Relaxed surfaces of BeGeN2 (P-4m2)

Miller indices refer to the conventional cell with roughly a = 3.0 Å, c = 4.2 Å. A slab's termination, or an adsorbate's site, needn't be the most stable one. Unless it was free, the lattice is the bulk crystal's, which may come from another functional.

A (112) slab (7 Be, 7 Ge and 14 N atoms), relaxed in r2SCAN+rVV10:
28
Lattice="4.2117 0 0 0 5.897 0 0 0 22.8493" pbc="T T F"
N 1.058 3.017 7.012
N 1.167 5.808 6.987
Ge 1.925 1.527 7.196
Be 1.936 4.355 7.21
Be 0.011 2.9 8.404
N 3.181 4.308 8.406
Ge 0.015 5.828 8.434
N 3.22 1.478 8.503
N 1.079 2.808 9.899
Be 2.116 1.381 9.975
Ge 2.127 4.336 9.957
N 1.065 5.856 9.999
N 3.185 1.302 11.369
Ge 0.029 2.829 11.425
Be 0.027 5.778 11.425
N 3.185 4.356 11.48
Ge 2.127 1.323 12.893
Be 2.116 4.277 12.874
N 1.065 5.699 12.85
N 1.079 2.851 12.95
N 3.22 4.181 14.346
N 3.181 1.351 14.444
Be 0.011 2.759 14.445
Ge 0.015 5.728 14.415
Be 1.936 1.304 15.639
Ge 1.925 4.132 15.654
N 1.058 2.641 15.837
N 1.167 5.748 15.863

A (100) slab (10 Be, 10 Ge and 20 N atoms), relaxed in r2SCAN+rVV10:
40
Lattice="2.9781 0 0 0 8.2549 0 0 0 28.7905" pbc="T T F"
Be 0 0.055 7.075
N 1.489 0.696 7.154
N 0 6.618 7.584
Ge 1.489 5.925 8.241
Ge 1.489 2.099 8.272
N 0 3.161 8.493
Be 0 4.095 9.883
N 1.489 5.106 9.881
N 1.489 1.012 9.991
Be 0 0.275 10.228
Ge 1.489 2.169 11.433
N 0 3.261 11.449
Ge 1.489 6.243 11.356
N 0 7.342 11.399
Be 0 0.088 12.939
N 1.489 1.042 12.932
Be 0 4.212 12.901
N 1.489 5.171 12.876
Ge 1.489 2.147 14.42
N 0 3.253 14.402
Ge 1.489 6.274 14.371
N 0 7.38 14.389
Be 0 0.085 15.89
N 1.489 1.044 15.915
Be 0 4.216 15.851
N 1.489 5.169 15.859
N 0 7.388 17.342
Ge 1.489 2.115 17.434
N 0 3.214 17.392
Ge 1.489 6.296 17.358
Be 0 4.403 18.562
N 1.489 5.139 18.799
N 1.489 0.978 18.91
Be 0 8.222 18.908
N 0 7.289 20.297
Ge 1.489 1.798 20.549
Ge 1.489 6.226 20.518
N 0 2.491 21.206
N 1.489 4.824 21.636
Be 0 4.182 21.716

A (001) slab (8 Be, 8 Ge and 16 N atoms), relaxed in r2SCAN+rVV10:
32
Lattice="4.2117 0 0 0 4.2117 0 0 0 30.4099" pbc="T T F"
Be 0 0 7.376
N 1.015 1.015 7.902
N 3.197 3.197 7.902
Ge 2.106 0 9.006
Ge 0 2.106 9.006
N 3.145 1.067 10.118
N 1.067 3.145 10.118
Be 0 0 11.075
Be 2.106 2.106 11.078
N 1.051 1.051 12.034
N 3.161 3.161 12.034
Ge 2.106 0 13.14
Ge 0 2.106 13.14
N 3.158 1.054 14.246
N 1.054 3.158 14.246
Be 0 0 15.205
Be 2.106 2.106 15.205
N 1.052 1.052 16.164
N 3.159 3.159 16.164
Ge 2.106 0 17.27
Ge 0 2.106 17.27
N 3.157 1.055 18.376
N 1.055 3.157 18.376
Be 0 0 19.332
Be 2.106 2.106 19.335
N 1.039 1.039 20.292
N 3.173 3.173 20.292
Ge 2.106 0 21.404
Ge 0 2.106 21.404
N 3.121 1.091 22.508
N 1.091 3.121 22.508
Be 2.106 2.106 23.034

A (101) slab (6 Be, 6 Ge and 12 N atoms), relaxed in r2SCAN+rVV10 with the first 8 atoms held:
24
Lattice="2.9781 0 0 0 5.0897 0 0 0 26.6225" pbc="T T F"
Be 0 1.605 11.78
Ge 1.489 4.149 11.78
N 1.489 2.381 12.341
N 0 5.046 12.427
Ge 1.489 2.407 14.195
Be 0 4.952 14.195
N 1.489 0.639 14.756
N 0 3.304 14.842
Ge 1.489 2.518 6.71
Be 0 4.989 7.291
N 1.489 0.71 7.48
N 0 3.379 7.573
Be 0 3.332 9.345
Ge 1.489 0.817 9.368
N 1.489 4.13 9.916
N 0 1.706 9.999
Ge 1.489 0.632 16.642
Be 0 3.226 16.623
N 0 1.581 17.182
N 1.489 3.964 17.155
Ge 1.489 3.882 19.088
Be 0 1.305 19.289
N 1.489 2.066 19.376
N 0 4.767 19.601
